Relaxed structures from a DFT study of Mo(CO)6 adsorbed on Si(100)-(2×1), with one OH and one H on each dimer, and every OH on the same side of the row

They can include metastable forms and reference structures, such as a clean host or a free molecule. Learned potentials proposed many of the starting structures, and made any amorphous part.

A slab (C6H24MoO10Si56), relaxed in r2SCAN+rVV10 with the first 32 atoms held:
97
Lattice="10.8715 0 0 0 10.8715 0 0 0 32" pbc="T T F"
H 0.806 0.806 5.006
H 6.239 0.804 5
H 1.912 1.912 5.006
H 7.35 1.914 5
H 3.524 3.524 5.006
H 8.957 3.522 5
H 4.63 4.63 5.006
H 10.068 4.632 5
H 0.804 6.239 5
H 6.242 6.242 5.006
H 7.348 7.348 5.006
H 1.914 7.35 5
H 3.522 8.957 5
H 8.959 8.959 5.006
H 4.632 10.068 5
H 10.066 10.066 5.006
Si 0 0 5.928
Si 5.436 0 5.928
Si 2.718 2.718 5.928
Si 8.154 2.718 5.928
Si 0 5.436 5.928
Si 5.436 5.436 5.928
Si 2.718 8.154 5.928
Si 8.154 8.154 5.928
Si 4.077 1.359 7.287
Si 9.513 1.359 7.287
Si 1.359 4.077 7.287
Si 6.795 4.077 7.287
Si 4.077 6.795 7.287
Si 9.513 6.795 7.287
Si 1.359 9.513 7.287
Si 6.795 9.513 7.287
Si 8.131 0.024 8.642
Si 5.456 2.703 8.646
Si 10.85 2.739 8.641
Si 8.173 5.41 8.643
Si 2.697 5.46 8.646
Si 0.029 8.134 8.644
Si 5.411 8.175 8.642
Si 2.736 10.847 8.646
Si 1.351 1.356 9.924
Si 4.079 4.086 9.932
Si 6.782 6.786 9.918
Si 9.519 9.518 9.916
Si 6.794 1.362 10.076
Si 9.514 4.073 10.076
Si 1.372 6.803 10.084
Si 4.069 9.503 10.08
Si 2.729 2.703 11.234
Si 8.17 8.132 11.209
Si 10.867 0 11.256
Si 5.431 5.444 11.271
Si 8.161 2.711 11.478
Si 0.012 5.434 11.46
Si 2.732 8.146 11.508
Si 5.433 10.864 11.46
Si 4.009 1.41 12.724
Si 1.432 4 12.702
Si 6.741 4.143 12.723
Si 9.449 6.849 12.703
Si 6.869 9.421 12.666
Si 1.293 9.589 12.734
Si 9.571 1.287 12.754
Si 4.156 6.725 12.799
Si 2.2 0.524 13.946
Si 4.957 3.194 13.923
Si 7.672 5.929 13.937
Si 10.353 8.654 13.903
Si 8.621 10.335 13.93
Si 0.493 2.238 13.954
Si 3.225 4.872 13.955
Si 5.989 7.665 13.968
O 2.778 8.23 15.24
H 5.303 2.84 15.335
H 8.054 5.564 15.334
H 10.681 8.269 15.309
H 2.565 0.189 15.357
O 0.017 2.664 15.487
O 2.705 5.102 15.533
O 5.665 8.16 15.524
O 8.018 10.594 15.465
H 6.244 8.868 15.832
H 0.463 3.424 15.875
H 8.63 0.078 16.117
H 3.404 5.065 16.194
C 2.402 8.13 16.312
O 10.654 5.616 17.026
C 0.431 6.449 17.461
O 10.395 10.192 17.582
C 0.283 9.371 17.82
Mo 1.672 7.906 18.211
C 3.081 6.45 18.491
O 3.866 5.622 18.571
C 2.988 9.326 18.905
O 3.732 10.108 19.276
C 0.902 7.626 20.1
O 0.47 7.46 21.143

A slab (C6H24MoO10Si56), relaxed in r2SCAN+rVV10 with the first 32 atoms held:
97
Lattice="10.8715 0 0 0 10.8715 0 0 0 32" pbc="T T F"
H 0.806 0.806 5.006
H 6.239 0.804 5
H 1.912 1.912 5.006
H 7.35 1.914 5
H 3.524 3.524 5.006
H 8.957 3.522 5
H 4.63 4.63 5.006
H 10.068 4.632 5
H 0.804 6.239 5
H 6.242 6.242 5.006
H 7.348 7.348 5.006
H 1.914 7.35 5
H 3.522 8.957 5
H 8.959 8.959 5.006
H 4.632 10.068 5
H 10.066 10.066 5.006
Si 0 0 5.928
Si 5.436 0 5.928
Si 2.718 2.718 5.928
Si 8.154 2.718 5.928
Si 0 5.436 5.928
Si 5.436 5.436 5.928
Si 2.718 8.154 5.928
Si 8.154 8.154 5.928
Si 4.077 1.359 7.287
Si 9.513 1.359 7.287
Si 1.359 4.077 7.287
Si 6.795 4.077 7.287
Si 4.077 6.795 7.287
Si 9.513 6.795 7.287
Si 1.359 9.513 7.287
Si 6.795 9.513 7.287
Si 8.131 0.021 8.64
Si 5.452 2.692 8.644
Si 10.852 2.743 8.645
Si 8.183 5.419 8.645
Si 2.693 5.457 8.642
Si 0.017 8.126 8.646
Si 5.413 8.178 8.643
Si 2.742 10.857 8.646
Si 1.367 1.371 9.928
Si 4.061 4.067 9.92
Si 6.803 6.804 9.92
Si 9.503 9.506 9.921
Si 6.791 1.352 10.074
Si 9.527 4.088 10.083
Si 1.353 6.785 10.082
Si 4.079 9.517 10.079
Si 5.455 5.413 11.205
Si 0.02 10.848 11.216
Si 2.709 2.73 11.279
Si 8.145 8.164 11.268
Si 8.164 2.712 11.448
Si 0.015 5.429 11.511
Si 2.717 8.148 11.461
Si 5.442 10.865 11.488
Si 9.6 1.281 12.667
Si 4.013 1.423 12.729
Si 6.733 4.126 12.697
Si 4.156 6.702 12.662
Si 9.448 6.874 12.735
Si 1.298 9.573 12.723
Si 1.438 4.014 12.815
Si 6.853 9.449 12.784
Si 2.225 0.488 13.937
Si 4.954 3.212 13.934
Si 7.643 5.926 13.9
Si 5.909 7.601 13.939
Si 10.368 8.674 13.948
Si 8.688 10.397 13.948
Si 0.49 2.172 13.958
Si 3.276 4.957 13.979
O 0.087 5.517 15.237
H 2.582 0.111 15.339
H 5.353 2.838 15.326
H 7.972 5.532 15.302
H 10.727 8.347 15.361
O 10.849 2.501 15.513
O 2.978 5.483 15.526
O 5.307 7.82 15.482
O 8.447 10.85 15.541
H 7.776 0.649 15.708
H 3.565 6.196 15.809
H 10.303 1.796 15.883
H 5.953 7.999 16.174
C 10.575 5.394 16.304
O 7.947 2.892 16.967
C 8.596 3.716 17.427
O 7.638 7.404 17.534
C 8.418 6.602 17.784
Mo 9.816 5.17 18.192
C 0.38 3.724 18.538
O 1.171 2.924 18.715
C 0.237 6.618 18.883
O 0.962 7.42 19.247
C 9.028 4.901 20.073
O 8.584 4.744 21.113

A slab (C6H24MoO10Si56), relaxed in r2SCAN+rVV10 with the first 32 atoms held:
97
Lattice="10.8715 0 0 0 10.8715 0 0 0 32" pbc="T T F"
H 0.806 0.806 5.006
H 6.239 0.804 5
H 1.912 1.912 5.006
H 7.35 1.914 5
H 3.524 3.524 5.006
H 8.957 3.522 5
H 4.63 4.63 5.006
H 10.068 4.632 5
H 0.804 6.239 5
H 6.242 6.242 5.006
H 7.348 7.348 5.006
H 1.914 7.35 5
H 3.522 8.957 5
H 8.959 8.959 5.006
H 4.632 10.068 5
H 10.066 10.066 5.006
Si 0 0 5.928
Si 5.436 0 5.928
Si 2.718 2.718 5.928
Si 8.154 2.718 5.928
Si 0 5.436 5.928
Si 5.436 5.436 5.928
Si 2.718 8.154 5.928
Si 8.154 8.154 5.928
Si 4.077 1.359 7.287
Si 9.513 1.359 7.287
Si 1.359 4.077 7.287
Si 6.795 4.077 7.287
Si 4.077 6.795 7.287
Si 9.513 6.795 7.287
Si 1.359 9.513 7.287
Si 6.795 9.513 7.287
Si 8.131 0.024 8.642
Si 5.458 2.702 8.646
Si 10.849 2.74 8.641
Si 8.173 5.411 8.643
Si 2.698 5.459 8.645
Si 0.028 8.135 8.644
Si 5.411 8.175 8.642
Si 2.736 10.847 8.646
Si 1.351 1.357 9.924
Si 4.08 4.085 9.93
Si 6.784 6.787 9.918
Si 9.517 9.518 9.918
Si 6.795 1.362 10.078
Si 9.514 4.074 10.077
Si 1.371 6.803 10.082
Si 4.07 9.503 10.08
Si 2.731 2.703 11.232
Si 8.169 8.133 11.212
Si 10.865 0.003 11.256
Si 5.434 5.441 11.268
Si 8.161 2.712 11.48
Si 0.012 5.435 11.461
Si 2.732 8.145 11.505
Si 5.434 10.864 11.46
Si 4.01 1.41 12.723
Si 1.434 4 12.7
Si 6.741 4.144 12.726
Si 9.449 6.851 12.706
Si 6.869 9.422 12.672
Si 1.291 9.589 12.73
Si 9.572 1.289 12.758
Si 4.156 6.72 12.793
Si 2.201 0.522 13.943
Si 4.957 3.194 13.925
Si 7.671 5.931 13.94
Si 10.353 8.655 13.907
Si 8.623 10.337 13.934
Si 0.497 2.239 13.954
Si 3.224 4.871 13.957
Si 5.983 7.664 13.968
O 2.748 8.177 15.104
H 5.304 2.837 15.336
H 8.058 5.567 15.337
H 10.682 8.271 15.314
H 2.567 0.178 15.352
O 0.03 2.679 15.487
O 2.696 5.099 15.533
O 5.637 8.157 15.522
O 8.029 10.601 15.471
H 6.224 8.851 15.847
H 0.534 3.395 15.888
H 8.64 0.111 16.11
H 3.394 5.088 16.196
C 2.46 8.168 16.207
O 10.718 5.82 17.4
O 10.596 10.376 17.481
C 0.56 6.661 17.694
C 0.502 9.583 17.75
Mo 1.907 8.141 18.17
C 3.304 6.671 18.445
O 4.068 5.823 18.514
C 3.315 9.589 18.563
O 4.107 10.387 18.757
C 1.331 8.098 20.149
O 1.008 8.075 21.243

A slab (C6H24MoO10Si56), relaxed in r2SCAN+rVV10 with the first 32 atoms held:
97
Lattice="10.8715 0 0 0 10.8715 0 0 0 32" pbc="T T F"
H 0.806 0.806 5.006
H 6.239 0.804 5
H 1.912 1.912 5.006
H 7.35 1.914 5
H 3.524 3.524 5.006
H 8.957 3.522 5
H 4.63 4.63 5.006
H 10.068 4.632 5
H 0.804 6.239 5
H 6.242 6.242 5.006
H 7.348 7.348 5.006
H 1.914 7.35 5
H 3.522 8.957 5
H 8.959 8.959 5.006
H 4.632 10.068 5
H 10.066 10.066 5.006
Si 0 0 5.928
Si 5.436 0 5.928
Si 2.718 2.718 5.928
Si 8.154 2.718 5.928
Si 0 5.436 5.928
Si 5.436 5.436 5.928
Si 2.718 8.154 5.928
Si 8.154 8.154 5.928
Si 4.077 1.359 7.287
Si 9.513 1.359 7.287
Si 1.359 4.077 7.287
Si 6.795 4.077 7.287
Si 4.077 6.795 7.287
Si 9.513 6.795 7.287
Si 1.359 9.513 7.287
Si 6.795 9.513 7.287
Si 8.132 0.021 8.641
Si 5.455 2.692 8.643
Si 10.851 2.742 8.646
Si 8.182 5.416 8.644
Si 2.693 5.457 8.641
Si 0.018 8.129 8.646
Si 5.413 8.178 8.642
Si 2.739 10.856 8.646
Si 1.362 1.368 9.932
Si 4.065 4.068 9.917
Si 6.801 6.8 9.916
Si 9.505 9.511 9.925
Si 6.797 1.355 10.076
Si 9.526 4.085 10.083
Si 1.352 6.785 10.08
Si 4.077 9.516 10.077
Si 5.452 5.414 11.21
Si 0.012 10.857 11.234
Si 2.716 2.725 11.269
Si 8.148 8.155 11.257
Si 8.166 2.716 11.46
Si 0.015 5.428 11.507
Si 2.716 8.146 11.46
Si 5.443 10.865 11.479
Si 9.587 1.282 12.703
Si 4.024 1.425 12.724
Si 6.731 4.132 12.703
Si 4.152 6.703 12.668
Si 9.447 6.872 12.733
Si 1.291 9.563 12.724
Si 1.439 4.005 12.795
Si 6.854 9.441 12.757
Si 2.24 0.476 13.923
Si 4.955 3.211 13.938
Si 7.637 5.935 13.905
Si 5.905 7.616 13.933
Si 10.354 8.678 13.945
Si 0.509 2.154 13.955
Si 3.27 4.946 13.968
Si 8.648 10.393 13.956
O 0.054 5.498 15.177
H 2.587 0.122 15.335
H 5.341 2.847 15.334
H 7.966 5.547 15.31
H 10.719 8.338 15.356
O 10.861 2.387 15.533
O 2.938 5.44 15.523
O 5.304 7.873 15.469
O 8.173 10.822 15.488
H 3.521 6.142 15.838
H 8.639 0.694 15.884
H 5.918 8.231 16.119
H 0.691 2.363 16.192
C 10.588 5.43 16.264
O 8.011 2.934 17.175
C 8.674 3.782 17.554
O 7.742 7.51 17.562
C 8.519 6.708 17.805
Mo 9.938 5.272 18.195
O 1.295 3.018 18.531
C 0.5 3.838 18.462
C 0.403 6.729 18.765
O 1.158 7.53 19.062
C 9.261 5.066 20.13
O 8.883 4.944 21.2

A slab (C6H24MoO10Si56), relaxed in r2SCAN+rVV10 with the first 32 atoms held:
97
Lattice="10.8715 0 0 0 10.8715 0 0 0 32" pbc="T T F"
H 0.806 0.806 5.006
H 6.239 0.804 5
H 1.912 1.912 5.006
H 7.35 1.914 5
H 3.524 3.524 5.006
H 8.957 3.522 5
H 4.63 4.63 5.006
H 10.068 4.632 5
H 0.804 6.239 5
H 6.242 6.242 5.006
H 7.348 7.348 5.006
H 1.914 7.35 5
H 3.522 8.957 5
H 8.959 8.959 5.006
H 4.632 10.068 5
H 10.066 10.066 5.006
Si 0 0 5.928
Si 5.436 0 5.928
Si 2.718 2.718 5.928
Si 8.154 2.718 5.928
Si 0 5.436 5.928
Si 5.436 5.436 5.928
Si 2.718 8.154 5.928
Si 8.154 8.154 5.928
Si 4.077 1.359 7.287
Si 9.513 1.359 7.287
Si 1.359 4.077 7.287
Si 6.795 4.077 7.287
Si 4.077 6.795 7.287
Si 9.513 6.795 7.287
Si 1.359 9.513 7.287
Si 6.795 9.513 7.287
Si 8.131 0.022 8.644
Si 5.452 2.693 8.644
Si 10.863 2.737 8.643
Si 8.168 5.426 8.643
Si 2.69 5.461 8.646
Si 0.018 8.127 8.644
Si 5.42 8.165 8.643
Si 2.742 10.861 8.643
Si 1.381 1.376 9.944
Si 4.064 4.072 9.921
Si 9.503 9.501 9.921
Si 9.523 4.09 10.048
Si 6.789 6.792 9.951
Si 6.79 1.357 10.078
Si 1.353 6.793 10.087
Si 4.078 9.508 10.055
Si 0.025 10.845 11.211
Si 2.729 2.749 11.298
Si 5.428 5.396 11.251
Si 8.148 8.158 11.277
Si 8.178 2.731 11.431
Si 10.85 5.437 11.482
Si 2.725 8.162 11.46
Si 5.435 10.844 11.463
Si 9.59 1.273 12.644
Si 4.012 1.392 12.716
Si 6.774 4.15 12.707
Si 4.173 6.742 12.688
Si 1.292 9.573 12.727
Si 1.37 4.002 12.769
Si 9.441 6.872 12.756
Si 6.863 9.46 12.774
Si 2.211 0.493 13.947
Si 0.449 2.159 13.955
Si 5.473 2.699 14.021
Si 2.799 5.382 14.02
Si 7.647 5.948 13.97
Si 5.917 7.656 13.979
Si 10.364 8.676 13.953
Si 8.679 10.413 13.952
H 6.432 1.748 14.647
O 1.821 6.327 14.943
O 3.667 4.493 15.177
H 2.556 0.117 15.351
O 10.641 2.383 15.448
H 8.008 5.558 15.365
H 10.713 8.354 15.367
O 8.295 0.041 15.486
C 4.547 3.552 15.45
H 2.243 7.008 15.477
O 5.306 7.978 15.481
H 8.838 0.768 15.82
H 5.586 8.773 15.946
H 0.323 2.668 16.185
O 5.182 10.715 16.695
C 5.056 0.957 16.945
O 8.078 3.01 17.09
C 6.941 3.014 17.216
Mo 4.896 2.925 17.46
O 1.723 2.82 17.597
C 2.873 2.832 17.59
C 4.773 4.92 17.97
O 4.672 6.027 18.226
C 5.132 2.389 19.442
O 5.224 2.115 20.549
